Relaxed point defects in BaTaNbSe4 (Pbcm)

Each is one defect in a periodic cell, named by the atoms that it adds and removes. Nearby atoms may have rearranged, and its site needn't be the most stable one. Unless it was free, the lattice is the bulk crystal's, which may come from another functional.

Nb in place of one Se atom (Ba16Nb17Se63Ta16, charge -1, atomic moments summing to 1.2 μB), loosely relaxed in r2SCAN:
112
Lattice="0 0 -14.1515 12.292 0 -7.0758 0 -16.2736 0" pbc="T T T"
Se 9.225 -13.811 -19.454
Nb 11.227 -12.171 -19.459
Ba 11.12 -8.09 -19.459
Se 9.261 -5.624 -19.462
Se 9.372 -2.37 -19.461
Ta 8.153 -12.195 -17.69
Se 12.249 -10.554 -17.681
Ta 10.338 -4.026 -17.689
Se 6.164 -2.414 -17.683
Ba 7.365 -8.142 -15.958
Se 9.343 -5.69 -15.952
Ba 11.115 -0.014 -15.988
Ba 4.923 -16.271 -15.89
Se 9.109 -13.854 -15.921
Nb 5.077 -12.208 -15.923
Nb 11.236 -12.244 -15.934
Se 9.245 -10.592 -15.919
Nb 7.205 -4.095 -15.931
Se 9.196 -2.43 -15.934
Ta 4.196 -4.184 -14.41
Ta 8.151 -12.192 -14.156
Se 12.249 -10.576 -14.156
Se 6.124 -10.524 -14.174
Se 6.255 -5.756 -14.153
Ta 10.259 -4.039 -14.154
Se 0.133 -2.398 -14.173
Se 6.122 -2.396 -14.152
Se 0.001 -13.854 -14.101
Se 12.259 -13.862 -14.146
Se 6.106 -13.814 -14.136
Ta 2.006 -12.17 -14.15
Se 0.088 -5.682 -14.114
Se 12.274 -5.703 -14.125
Ba 7.252 -16.244 -12.381
Se 9.205 -13.82 -12.379
Se 3.093 -13.746 -12.379
Nb 11.217 -12.193 -12.383
Nb 5.089 -12.127 -12.383
Se 9.111 -10.555 -12.379
Se 2.961 -10.506 -12.38
Ba 4.931 -8.069 -12.382
Ba 11.078 -8.127 -12.382
Se 9.202 -5.652 -12.388
Se 3.176 -5.543 -12.388
Nb 1.179 -3.959 -12.384
Nb 7.207 -4.014 -12.382
Nb 3.903 -2.528 -12.381
Se 9.305 -2.378 -12.387
Ba 1.462 -0.085 -12.383
Se 0.001 -13.853 -10.66
Se 0.09 -5.683 -10.657
Se 12.26 -13.861 -10.617
Se 6.106 -13.814 -10.627
Ta 2.007 -12.17 -10.613
Ta 8.151 -12.194 -10.608
Se 12.249 -10.576 -10.605
Se 6.124 -10.524 -10.587
Se 6.254 -5.758 -10.614
Se 12.275 -5.704 -10.642
Ta 10.258 -4.04 -10.617
Se 0.133 -2.399 -10.595
Se 6.116 -2.4 -10.616
Ta 4.194 -4.188 -10.357
Ba 4.924 -16.271 -8.873
Se 2.961 -13.836 -8.854
Se 9.109 -13.855 -8.838
Nb 5.077 -12.209 -8.843
Nb 11.236 -12.245 -8.832
Se 3.071 -10.566 -8.828
Se 9.244 -10.594 -8.839
Ba 1.101 -8.158 -8.835
Ba 7.366 -8.142 -8.808
Se 9.344 -5.69 -8.82
Nb 1.075 -4.116 -8.805
Nb 7.207 -4.094 -8.836
Se 3.062 -2.478 -8.773
Se 9.198 -2.432 -8.84
Ba 11.117 -0.012 -8.778
Se 3.133 -5.852 -8.699
Se 6.112 -13.84 -7.067
Ta 2.001 -12.204 -7.076
Ta 8.153 -12.196 -7.073
Se 12.249 -10.555 -7.081
Se 6.116 -10.549 -7.079
Ta 10.339 -4.025 -7.079
Se 0.013 -2.413 -7.094
Se 6.169 -2.413 -7.085
Se 6.212 -5.707 -7.035
Ta 4.141 -4.093 -7.035
Ba 1.171 -16.269 -5.307
Ba 7.322 -16.258 -5.306
Se 3.079 -13.819 -5.303
Nb 5.078 -12.171 -5.307
Se 2.954 -10.555 -5.304
Se 9.114 -10.538 -5.304
Ba 4.917 -8.108 -5.309
Se 3.026 -5.69 -5.311
Nb 1.041 -4.032 -5.306
Nb 7.242 -4.009 -5.306
Se 3.172 -2.415 -5.31
Se 6.21 -5.709 -3.584
Ta 4.138 -4.093 -3.581
Se 6.114 -13.839 -3.543
Ta 2.001 -12.204 -3.536
Se 6.115 -10.547 -3.532
Se 0.011 -2.413 -3.524
Se 3.133 -5.849 -1.917
Se 2.962 -13.835 -1.754
Se 3.072 -10.567 -1.778
Ba 1.103 -8.158 -1.775
Nb 1.075 -4.113 -1.807
Se 3.061 -2.476 -1.848

Nb in place of one Se atom (Ba16Nb17Se63Ta16, charge -3), loosely relaxed in r2SCAN:
112
Lattice="0 0 -14.1515 12.292 0 -7.0758 0 -16.2736 0" pbc="T T T"
Se 12.276 -13.9 -21.189
Ba 11.208 -8.115 -19.481
Se 9.287 -2.404 -19.475
Se 9.227 -13.835 -19.439
Nb 11.244 -12.214 -19.439
Se 12.273 -13.889 -17.67
Ta 8.173 -12.199 -17.679
Se 12.285 -10.596 -17.666
Se 6.208 -5.722 -17.712
Ta 10.241 -4.034 -17.666
Se 6.134 -10.558 -17.649
Se 12.215 -5.73 -17.627
Se 12.216 -2.256 -17.52
Se 9.113 -13.836 -15.898
Nb 5.111 -12.247 -15.893
Nb 11.251 -12.244 -15.895
Se 3.097 -10.628 -15.881
Se 9.257 -10.588 -15.902
Ba 7.358 -8.145 -15.878
Se 3.24 -5.795 -15.873
Se 9.329 -5.709 -15.913
Nb 7.253 -4.073 -15.928
Se 9.214 -2.42 -15.907
Ba 4.997 -0.044 -15.895
Ba 11.07 -16.247 -15.748
Ta 4.417 -3.995 -14.354
Se 6.296 -5.719 -14.156
Se 6.347 -2.27 -14.177
Se 6.152 -13.866 -14.111
Ta 2.029 -12.259 -14.124
Ta 8.157 -12.185 -14.13
Se 0.003 -10.612 -14.14
Se 6.106 -10.546 -14.124
Se 12.287 -10.55 -14.147
Se 0.03 -5.722 -14.122
Ta 10.295 -4.052 -14.141
Nb 2.577 -5.396 -13.113
Se 3.09 -2.637 -12.553
Ba 4.598 -7.886 -12.481
Se 3.103 -13.876 -12.353
Se 9.248 -13.793 -12.365
Nb 5.09 -12.209 -12.372
Nb 11.253 -12.162 -12.353
Se 2.982 -10.616 -12.363
Se 9.129 -10.534 -12.359
Se 9.236 -5.667 -12.369
Nb 7.254 -4.002 -12.419
Se 9.38 -2.4 -12.352
Ba 7.389 -16.272 -12.284
Ba 11.141 -8.118 -12.34
Ba 1.227 -0.09 -12.336
Nb 0.733 -3.939 -12.211
Ta 4.072 -4.178 -10.767
Se 6.145 -5.725 -10.726
Se 6.083 -2.45 -10.658
Se 6.129 -13.854 -10.6
Se 12.28 -13.86 -10.612
Ta 2.024 -12.245 -10.596
Ta 8.15 -12.188 -10.599
Se 12.287 -10.564 -10.554
Se 6.09 -10.548 -10.627
Ta 10.312 -4.071 -10.586
Ba 7.306 -8.131 -8.971
Se 3.044 -2.508 -8.957
Ba 1.172 -8.129 -8.895
Se 3.126 -5.747 -8.943
Nb 7.185 -4.113 -8.902
Se 9.172 -2.456 -8.856
Ba 4.926 -0.064 -8.859
Se 2.987 -13.865 -8.804
Se 9.11 -13.855 -8.835
Nb 11.242 -12.257 -8.822
Nb 5.096 -12.225 -8.841
Se 3.086 -10.595 -8.838
Se 9.244 -10.588 -8.821
Se 9.321 -5.721 -8.833
Nb 0.991 -4.088 -8.836
Ba 11.075 -0.029 -8.847
Se 6.125 -13.848 -7.061
Ta 8.169 -12.205 -7.058
Se 6.144 -10.546 -7.089
Se 6.156 -5.735 -7.117
Ta 4.11 -4.1 -7.138
Ta 10.264 -4.045 -7.065
Se 6.146 -2.456 -7.137
Se 12.29 -2.385 -7.129
Se 0.01 -13.836 -7.008
Ta 2.035 -12.195 -7.05
Se 0.022 -5.718 -7.039
Se 0.051 -2.423 -7.032
Se 3.113 -13.815 -5.289
Nb 5.11 -12.169 -5.297
Se 9.151 -10.555 -5.292
Se 2.993 -10.547 -5.273
Ba 5 -8.105 -5.295
Se 3.073 -5.709 -5.331
Se 9.205 -5.689 -5.304
Nb 1.078 -4.062 -5.273
Nb 7.201 -4.053 -5.34
Se 3.205 -2.453 -5.347
Ba 7.305 -0.013 -5.34
Ba 1.25 -0.022 -5.247
Ta 4.155 -4.089 -3.55
Se 6.175 -2.427 -3.563
Se 6.142 -13.852 -3.54
Ta 2.029 -12.218 -3.517
Se 0.042 -5.745 -3.527
Se 0.057 -2.438 -3.493
Se 3.069 -2.437 -1.855
Se 2.996 -13.888 -1.762
Nb 1.097 -4.139 -1.776
Ba 1.236 -8.134 -1.659

Nb in place of one Se atom (Ba16Nb17Se63Ta16, charge -2, atomic moments summing to 1.8 μB), relaxed in r2SCAN:
112
Lattice="0 0 -14.1515 12.292 0 -7.0758 0 -16.2736 0" pbc="T T T"
Se 12.257 -13.878 -21.204
Se 12.282 -10.597 -21.219
Ba 11.176 -8.125 -19.461
Se 9.311 -2.407 -19.477
Se 9.224 -13.831 -19.426
Nb 11.234 -12.202 -19.438
Se 6.137 -13.852 -17.681
Se 12.257 -13.87 -17.659
Ta 8.165 -12.198 -17.665
Se 12.274 -10.589 -17.659
Se 6.184 -5.722 -17.699
Ta 10.288 -4.049 -17.706
Se 6.167 -2.433 -17.695
Se 6.13 -10.553 -17.635
Se 12.28 -2.321 -17.588
Se 9.11 -13.841 -15.887
Nb 5.103 -12.249 -15.888
Nb 11.235 -12.234 -15.888
Se 3.096 -10.623 -15.877
Se 9.237 -10.578 -15.892
Se 3.174 -5.735 -15.861
Se 9.337 -5.719 -15.948
Nb 7.219 -4.09 -15.924
Se 9.218 -2.461 -15.938
Ba 4.991 -0.029 -15.879
Ba 7.323 -8.119 -15.831
Ba 11.069 0 -15.81
Se 12.289 -10.545 -14.152
Se 0.044 -5.707 -14.15
Ta 10.298 -4.072 -14.165
Ta 4.218 -3.945 -14.22
Se 6.302 -2.32 -14.172
Se 6.145 -13.864 -14.101
Se 12.282 -13.842 -14.096
Ta 2.02 -12.246 -14.122
Ta 8.156 -12.188 -14.12
Se 6.102 -10.559 -14.117
Se 6.157 -5.676 -14.131
Nb 2.602 -5.813 -13.107
Se 3.173 -2.35 -12.452
Ba 1.151 -16.269 -12.361
Se 9.243 -13.803 -12.357
Nb 5.088 -12.208 -12.356
Nb 11.246 -12.163 -12.361
Se 2.973 -10.612 -12.353
Ba 11.143 -8.114 -12.364
Se 9.213 -5.685 -12.401
Nb 7.226 -4.019 -12.403
Nb 0.996 -3.902 -12.358
Se 9.356 -2.417 -12.39
Se 3.095 -13.863 -12.347
Se 9.124 -10.536 -12.349
Ba 4.783 -8.033 -12.32
Ba 7.367 -0.01 -12.295
Ta 4.038 -4.161 -10.821
Se 0.053 -5.668 -10.663
Se 6.139 -5.711 -10.689
Se 6.13 -13.858 -10.592
Se 12.279 -13.853 -10.62
Ta 2.016 -12.239 -10.585
Ta 8.156 -12.198 -10.59
Se 6.103 -10.567 -10.589
Se 12.281 -10.562 -10.566
Ta 10.293 -4.077 -10.62
Se 6.097 -2.465 -10.632
Ba 1.21 -8.118 -8.935
Ba 7.329 -8.128 -8.92
Se 3.175 -5.74 -8.938
Nb 7.205 -4.115 -8.875
Se 3.088 -2.515 -8.934
Se 9.184 -2.453 -8.875
Ba 4.939 -0.053 -8.855
Ba 11.082 -0.015 -8.886
Se 2.976 -13.873 -8.799
Se 9.11 -13.857 -8.823
Nb 5.09 -12.241 -8.823
Nb 11.235 -12.247 -8.83
Se 3.086 -10.603 -8.823
Se 9.238 -10.592 -8.812
Se 9.335 -5.724 -8.849
Nb 1.057 -4.095 -8.848
Se 6.137 -10.556 -7.079
Se 0.035 -5.73 -7.078
Se 6.176 -5.733 -7.092
Ta 4.137 -4.1 -7.115
Ta 10.277 -4.042 -7.087
Se 6.166 -2.452 -7.117
Se 0.049 -2.432 -7.076
Se 6.123 -13.855 -7.042
Ta 2.024 -12.202 -7.043
Ta 8.163 -12.209 -7.048
Se 3.108 -13.814 -5.277
Nb 5.104 -12.17 -5.283
Se 9.137 -10.555 -5.282
Se 2.987 -10.548 -5.271
Ba 4.997 -8.116 -5.302
Se 3.072 -5.704 -5.317
Se 9.227 -5.681 -5.325
Nb 1.07 -4.062 -5.309
Nb 7.211 -4.052 -5.323
Se 3.198 -2.451 -5.344
Ba 1.243 -0.013 -5.287
Ba 7.313 -0.015 -5.317
Se 0.035 -5.728 -3.55
Ta 2.024 -12.213 -3.511
Ta 4.136 -4.074 -3.53
Se 0.028 -2.432 -3.544
Se 2.985 -13.882 -1.751
Nb 1.064 -4.092 -1.791
Se 3.036 -2.405 -1.843
Ba 1.232 -8.146 -1.702
Se 0.001 -2.37 -0.07

Se in place of one Ba atom (Ba15Nb16Se65Ta16, charge -2), relaxed in r2SCAN:
112
Lattice="0 0 -14.1515 12.292 0 -7.0758 0 -16.2736 0" pbc="T T T"
Se 9.232 -13.837 -19.454
Nb 11.222 -12.142 -19.459
Ba 11.04 -8.12 -19.46
Se 9.3 -2.408 -19.462
Ta 8.144 -12.228 -17.685
Se 12.24 -10.511 -17.68
Se 12.27 -5.777 -17.692
Ta 10.271 -4.078 -17.695
Se 6.113 -2.41 -17.645
Ba 11.229 -0.011 -16.208
Nb 11.242 -12.23 -15.95
Ba 7.338 -8.156 -15.98
Se 3.151 -5.776 -15.956
Se 9.138 -13.874 -15.92
Nb 5.082 -12.204 -15.925
Se 9.236 -10.598 -15.934
Se 9.308 -5.725 -15.929
Nb 7.197 -4.11 -15.93
Se 9.206 -2.446 -15.931
Ba 4.769 -0.003 -15.667
Se 12.255 -13.868 -14.172
Ta 8.168 -12.198 -14.164
Ta 2.009 -12.121 -14.16
Se 12.243 -10.572 -14.156
Se 6.149 -10.525 -14.186
Se 6.188 -5.761 -14.165
Ta 4.125 -4.158 -14.165
Ta 10.248 -4.074 -14.152
Se 6.14 -2.493 -14.167
Se 12.279 -2.425 -14.202
Se 0.031 -13.792 -14.071
Se 6.116 -13.789 -14.12
Se 12.275 -5.724 -14.13
Se 0.051 -2.495 -14.107
Se 9.196 -13.836 -12.379
Se 3.062 -13.667 -12.378
Nb 11.218 -12.205 -12.383
Nb 5.09 -12.097 -12.383
Se 9.118 -10.566 -12.379
Se 2.967 -10.459 -12.38
Ba 5.021 -8.122 -12.382
Ba 11.087 -8.142 -12.382
Se 3.041 -5.787 -12.387
Se 9.193 -5.703 -12.387
Nb 1.032 -4.144 -12.382
Nb 7.188 -4.086 -12.382
Se 3.145 -2.598 -12.386
Se 9.275 -2.426 -12.385
Se 3.399 -0.013 -12.38
Ba 7.195 -0.012 -12.382
Se 0.031 -13.791 -10.69
Se 0.05 -2.494 -10.662
Se 12.256 -13.867 -10.591
Se 6.118 -13.788 -10.64
Ta 8.171 -12.198 -10.599
Ta 2.009 -12.12 -10.603
Se 12.243 -10.572 -10.604
Se 6.15 -10.525 -10.576
Se 6.19 -5.762 -10.602
Se 12.277 -5.724 -10.638
Ta 4.125 -4.16 -10.603
Ta 10.248 -4.074 -10.616
Se 6.14 -2.495 -10.6
Se 12.279 -2.425 -10.567
Ba 4.767 -0.003 -9.102
Se 2.946 -13.793 -8.857
Nb 1.02 -4.144 -8.855
Se 3.029 -2.532 -8.859
Se 9.138 -13.875 -8.837
Nb 5.082 -12.204 -8.841
Nb 11.242 -12.231 -8.815
Se 9.236 -10.598 -8.821
Se 3.097 -10.542 -8.806
Ba 1.15 -8.165 -8.828
Ba 7.338 -8.157 -8.784
Se 3.15 -5.776 -8.815
Se 9.31 -5.726 -8.843
Nb 7.199 -4.11 -8.832
Se 9.208 -2.445 -8.842
Ba 11.232 -0.011 -8.557
Se 6.089 -13.876 -7.095
Ta 1.995 -12.193 -7.074
Ta 8.144 -12.228 -7.077
Se 6.117 -10.573 -7.064
Se 12.241 -10.513 -7.083
Se 12.27 -5.776 -7.077
Ta 4.099 -4.092 -7.066
Ta 10.271 -4.078 -7.073
Se 6.113 -2.409 -7.124
Se 6.148 -5.711 -7.049
Ba 7.243 -16.265 -5.309
Se 3.048 -13.828 -5.303
Nb 5.072 -12.204 -5.307
Se 2.961 -10.56 -5.304
Se 9.077 -10.564 -5.303
Ba 4.915 -8.124 -5.306
Se 3.004 -5.696 -5.311
Se 9.154 -5.672 -5.311
Nb 1.014 -4.038 -5.307
Nb 7.161 -4.016 -5.307
Se 3.133 -2.425 -5.31
Ba 1.099 -0.003 -5.307
Se 6.149 -5.711 -3.568
Se 6.091 -13.876 -3.516
Ta 1.995 -12.194 -3.538
Se 6.117 -10.572 -3.546
Ta 4.099 -4.092 -3.55
Se 2.946 -13.794 -1.75
Se 3.097 -10.543 -1.8
Ba 1.152 -8.165 -1.784
Nb 1.022 -4.143 -1.758
Se 3.029 -2.529 -1.764

Se in place of one Ba atom (Ba15Nb16Se65Ta16, charge -4), relaxed in r2SCAN:
112
Lattice="0 0 -14.1515 12.292 0 -7.0758 0 -16.2736 0" pbc="T T T"
Se 9.242 -13.577 -19.452
Nb 11.262 -11.987 -19.462
Ba 11.172 -8.103 -19.462
Se 9.283 -2.678 -19.463
Se 10.847 -0.029 -19.469
Ta 8.176 -12.095 -17.671
Se 6.132 -5.746 -17.67
Ta 10.292 -4.216 -17.694
Se 6.204 -2.437 -17.709
Ba 11.323 -16.257 -16.428
Se 9.195 -13.816 -15.962
Se 3.161 -10.553 -15.954
Se 9.276 -2.49 -15.972
Ba 4.927 -0.009 -15.989
Nb 5.127 -12.229 -15.934
Nb 11.288 -12.153 -15.94
Se 9.273 -10.531 -15.872
Ba 7.313 -8.162 -15.945
Se 9.314 -5.781 -15.88
Se 3.217 -5.736 -15.931
Nb 7.226 -4.108 -15.929
Se 12.288 -13.841 -14.199
Ta 8.196 -12.214 -14.161
Se 6.161 -10.577 -14.16
Ta 10.282 -4.091 -14.154
Se 6.164 -2.413 -14.185
Se 6.143 -13.867 -14.148
Se 0.051 -13.661 -14.057
Ta 2.074 -12.101 -14.148
Se 6.184 -5.701 -14.144
Ta 4.127 -4.079 -14.128
Se 0.048 -2.611 -14.119
Ba 7.355 -16.271 -12.385
Se 3.025 -13.785 -12.382
Se 9.263 -13.832 -12.379
Nb 5.09 -12.184 -12.385
Nb 11.269 -12.189 -12.386
Se 9.137 -10.579 -12.379
Se 3.048 -10.469 -12.382
Ba 5.081 -8.125 -12.382
Ba 11.058 -8.128 -12.387
Se 3.113 -5.764 -12.39
Se 9.183 -5.685 -12.388
Nb 1.077 -4.195 -12.386
Nb 7.205 -4.026 -12.385
Se 3.079 -2.448 -12.389
Se 9.337 -2.424 -12.388
Se 0.048 -13.659 -10.709
Se 0.045 -2.611 -10.658
Se 6.146 -13.867 -10.618
Ta 8.199 -12.215 -10.602
Ta 2.073 -12.101 -10.623
Se 6.163 -10.578 -10.605
Se 0.041 -10.429 -10.573
Se 0.058 -5.845 -10.587
Se 6.186 -5.7 -10.629
Ta 4.127 -4.079 -10.646
Ta 10.283 -4.09 -10.618
Se 6.163 -2.413 -10.588
Se 2.987 -13.816 -8.876
Se 9.275 -10.534 -8.883
Se 9.315 -5.778 -8.896
Se 3.043 -2.482 -8.868
Se 9.198 -13.818 -8.796
Nb 5.127 -12.228 -8.836
Nb 11.291 -12.154 -8.829
Se 3.16 -10.554 -8.81
Ba 1.254 -8.151 -8.755
Ba 7.319 -8.162 -8.826
Se 3.214 -5.735 -8.848
Nb 1.065 -4.172 -8.841
Nb 7.228 -4.106 -8.839
Se 9.278 -2.488 -8.804
Ba 4.924 -0.012 -8.781
Ba 11.332 -16.257 -8.354
Ta 2.04 -12.192 -7.081
Ta 8.178 -12.097 -7.091
Se 0.01 -10.541 -7.057
Se 6.11 -10.53 -7.084
Se 6.131 -5.745 -7.106
Ta 10.293 -4.216 -7.078
Ta 4.133 -4.063 -7.075
Se 0.01 -2.43 -7.148
Se 6.204 -2.437 -7.064
Se 6.193 -13.836 -7.043
Se 0.02 -5.736 -7.037
Ba 1.036 -16.263 -5.315
Se 3.088 -13.837 -5.306
Nb 5.101 -12.171 -5.312
Se 2.993 -10.549 -5.308
Se 9.084 -10.394 -5.304
Ba 4.955 -8.099 -5.312
Se 9.143 -5.848 -5.314
Se 3.041 -5.67 -5.315
Nb 7.162 -4.165 -5.31
Nb 1.04 -4.028 -5.311
Se 3.152 -2.389 -5.314
Ba 7.744 0.001 -5.317
Se 6.193 -13.835 -3.575
Se 0.01 -10.541 -3.559
Se 0.022 -5.736 -3.587
Se -0.001 -13.84 -3.495
Ta 2.041 -12.191 -3.538
Se 6.106 -10.528 -3.532
Ta 4.133 -4.063 -3.548
Se 0.012 -2.432 -3.477
Ba 1.257 -8.152 -1.868
Nb 1.069 -4.173 -1.779
Se 3.046 -2.479 -1.761
Se 2.987 -13.817 -1.74
Se 0.044 -10.429 -0.043
Se 0.058 -5.845 -0.038

Se in place of one Ba atom (Ba15Nb16Se65Ta16, charge -3, atomic moments summing to 0.8 μB), relaxed in r2SCAN:
112
Lattice="0 0 -14.1515 12.292 0 -7.0758 0 -16.2736 0" pbc="T T T"
Se 9.255 -13.59 -19.456
Nb 11.264 -11.994 -19.463
Ba 11.169 -8.104 -19.462
Se 9.308 -2.664 -19.466
Se 10.778 -0.035 -19.464
Ta 8.183 -12.11 -17.672
Se 6.137 -5.734 -17.675
Ta 10.294 -4.209 -17.69
Se 6.199 -2.435 -17.704
Ba 11.329 -16.259 -16.374
Se 9.199 -13.821 -15.96
Se 3.161 -10.559 -15.951
Se 9.274 -2.484 -15.971
Ba 4.927 -0.009 -15.973
Nb 5.129 -12.23 -15.934
Nb 11.29 -12.161 -15.942
Se 9.273 -10.54 -15.877
Ba 7.318 -8.163 -15.946
Se 9.311 -5.773 -15.88
Se 3.211 -5.728 -15.93
Nb 7.228 -4.101 -15.927
Ta 8.2 -12.217 -14.163
Se 6.164 -10.58 -14.16
Ta 10.278 -4.086 -14.155
Se 6.162 -2.414 -14.181
Se 6.146 -13.865 -14.148
Se 0.044 -13.673 -14.056
Ta 2.072 -12.113 -14.148
Se 6.181 -5.7 -14.146
Ta 4.125 -4.074 -14.127
Se 0.039 -2.602 -14.113
Ba 7.355 -16.269 -12.384
Se 3.027 -13.79 -12.382
Se 9.267 -13.832 -12.38
Nb 5.09 -12.187 -12.386
Nb 11.273 -12.19 -12.386
Se 9.142 -10.582 -12.381
Se 3.045 -10.479 -12.383
Ba 5.076 -8.128 -12.384
Ba 11.064 -8.13 -12.384
Se 3.112 -5.758 -12.39
Se 9.185 -5.685 -12.389
Nb 1.075 -4.189 -12.385
Nb 7.204 -4.028 -12.385
Se 3.078 -2.444 -12.389
Se 9.332 -2.425 -12.388
Se 0.043 -13.671 -10.711
Se 0.039 -2.601 -10.661
Se 6.147 -13.865 -10.618
Ta 8.201 -12.218 -10.604
Ta 2.072 -12.113 -10.622
Se 6.164 -10.581 -10.607
Se 0.043 -10.437 -10.574
Se 0.058 -5.839 -10.586
Se 6.183 -5.7 -10.628
Ta 4.126 -4.075 -10.647
Ta 10.279 -4.086 -10.618
Se 6.162 -2.414 -10.593
Se 2.991 -13.818 -8.871
Se 9.274 -10.541 -8.884
Se 9.312 -5.772 -8.898
Se 3.044 -2.479 -8.868
Se 9.201 -13.822 -8.802
Nb 5.129 -12.23 -8.837
Nb 11.291 -12.162 -8.828
Se 3.159 -10.559 -8.812
Ba 1.254 -8.152 -8.755
Ba 7.32 -8.162 -8.825
Se 3.21 -5.729 -8.848
Nb 1.063 -4.161 -8.843
Nb 7.228 -4.101 -8.843
Se 9.275 -2.484 -8.809
Ba 4.926 -0.01 -8.796
Ba 11.332 -16.259 -8.401
Se 0.002 -13.841 -7.118
Ta 2.044 -12.194 -7.078
Ta 8.184 -12.11 -7.095
Se 0.013 -10.546 -7.059
Se 6.115 -10.537 -7.085
Se 6.138 -5.733 -7.1
Ta 10.294 -4.21 -7.082
Ta 4.132 -4.06 -7.075
Se 0.009 -2.429 -7.142
Se 6.2 -2.434 -7.07
Se 6.193 -13.838 -7.047
Se 0.02 -5.729 -7.039
Ba 1.051 -16.259 -5.311
Ba 7.683 -16.268 -5.31
Se 3.093 -13.837 -5.306
Nb 5.107 -12.175 -5.311
Se 2.999 -10.55 -5.307
Se 9.088 -10.406 -5.306
Ba 4.96 -8.101 -5.311
Se 9.145 -5.834 -5.313
Se 3.044 -5.668 -5.315
Nb 7.17 -4.139 -5.31
Nb 1.043 -4.027 -5.31
Se 3.154 -2.389 -5.314
Se 6.192 -13.836 -3.569
Se 0.013 -10.546 -3.557
Se 0.022 -5.729 -3.584
Se 0.004 -13.841 -3.498
Ta 2.045 -12.194 -3.539
Se 6.113 -10.536 -3.532
Ta 4.131 -4.061 -3.548
Se 0.01 -2.43 -3.483
Ba 1.256 -8.153 -1.864
Nb 1.066 -4.16 -1.776
Se 3.046 -2.478 -1.761
Se 2.991 -13.818 -1.743
Se 0.044 -10.437 -0.043
Se 0.059 -5.838 -0.036

Se in place of one Ta atom (Ba16Nb16Se65Ta15, charge -1), relaxed in r2SCAN:
112
Lattice="0 0 -14.1515 12.292 0 -7.0758 0 -16.2736 0" pbc="T T T"
Se 12.262 -10.585 -21.206
Nb 11.213 -12.209 -19.49
Ba 11.083 -8.168 -19.475
Se 9.28 -2.416 -19.463
Se 6.286 -10.562 -17.756
Se 12.278 -13.877 -17.699
Ta 8.213 -12.245 -17.698
Se 12.268 -5.721 -17.709
Ta 10.239 -4.068 -17.693
Se 6.125 -2.414 -17.67
Se 12.28 -2.424 -17.694
Nb 5.086 -12.102 -16.05
Ba 4.901 -16.251 -15.91
Se 9.13 -13.877 -15.892
Nb 11.242 -12.25 -15.927
Se 9.249 -10.597 -15.929
Ba 7.29 -8.16 -15.882
Se 3.118 -5.712 -15.924
Se 9.278 -5.718 -15.924
Nb 7.165 -4.088 -15.911
Se 9.168 -2.449 -15.924
Ba 11.104 -0.031 -15.934
Se 6.135 -13.831 -14.193
Se 12.241 -10.545 -14.184
Ta 4.08 -4.067 -14.154
Ta 10.241 -4.066 -14.154
Se 6.117 -2.42 -14.166
Se 12.283 -2.421 -14.164
Se 12.238 -13.857 -14.118
Se 3.145 -12.214 -14.15
Ta 8.187 -12.203 -14.148
Se 6.133 -10.58 -14.11
Se 6.116 -5.713 -14.142
Se 12.28 -5.711 -14.147
Ba 1.139 -16.208 -12.461
Ba 7.288 -16.243 -12.418
Se 9.248 -13.808 -12.362
Nb 11.237 -12.15 -12.378
Se 9.124 -10.526 -12.399
Ba 4.9 -8.161 -12.395
Ba 11.101 -8.101 -12.379
Se 3.01 -5.692 -12.392
Se 9.166 -5.684 -12.391
Nb 1.011 -4.046 -12.389
Nb 7.163 -4.046 -12.393
Se 3.119 -2.423 -12.389
Se 9.277 -2.414 -12.388
Nb 5.095 -12.31 -12.255
Se 3.016 -10.658 -12.153
Se 3.392 -14.345 -11.812
Ta 8.214 -12.162 -10.595
Se 0.041 -10.642 -10.624
Se 6.146 -10.572 -10.591
Se 12.269 -10.523 -10.602
Se 6.125 -5.723 -10.64
Se 12.279 -5.71 -10.618
Ta 4.089 -4.073 -10.624
Ta 10.238 -4.066 -10.617
Se 6.138 -2.442 -10.619
Se 12.269 -2.414 -10.603
Se 6.288 -13.846 -10.536
Ta 2.095 -12.346 -10.469
Ba 4.888 0.001 -8.999
Ba 1.176 -8.161 -8.865
Se 3.136 -5.721 -8.851
Se 9.279 -5.72 -8.851
Nb 1.015 -4.098 -8.854
Se 3.016 -2.463 -8.851
Se 9.161 -2.452 -8.851
Ba 11.075 -16.242 -8.846
Se 9.132 -13.822 -8.842
Nb 5.122 -12.243 -8.817
Nb 11.213 -12.202 -8.819
Se 3.101 -10.618 -8.816
Se 9.227 -10.546 -8.814
Ba 7.281 -8.132 -8.826
Nb 7.159 -4.105 -8.844
Se 3.002 -13.888 -8.659
Se 6.139 -13.87 -7.064
Se 12.249 -13.841 -7.099
Ta 1.986 -12.2 -7.081
Ta 8.163 -12.205 -7.069
Se 6.141 -10.54 -7.084
Se 12.263 -5.708 -7.064
Ta 4.091 -4.068 -7.078
Ta 10.231 -4.068 -7.078
Se 6.117 -2.418 -7.11
Se 12.262 -2.426 -7.097
Se 6.116 -5.718 -7.046
Se 3.005 -10.528 -5.485
Ba 1.18 -16.245 -5.294
Se 9.227 -13.864 -5.317
Se 3.093 -13.776 -5.326
Nb 5.131 -12.167 -5.334
Se 9.137 -10.585 -5.297
Se 3.015 -5.673 -5.312
Se 9.163 -5.686 -5.31
Nb 1.016 -4.036 -5.303
Nb 7.161 -4.032 -5.309
Se 3.138 -2.414 -5.31
Ba 7.281 -0.007 -5.328
Ba 4.886 -8.137 -5.153
Ta 2.081 -12.059 -3.672
Se 6.147 -13.842 -3.554
Se 0.033 -13.762 -3.532
Se 6.14 -5.695 -3.537
Ta 4.089 -4.063 -3.533
Se 3.385 -10.063 -2.332
Se 3.011 -13.763 -2.002
Nb 1.011 -4.089 -1.768
Se 3.012 -2.443 -1.771
Ba 1.133 -8.197 -1.694
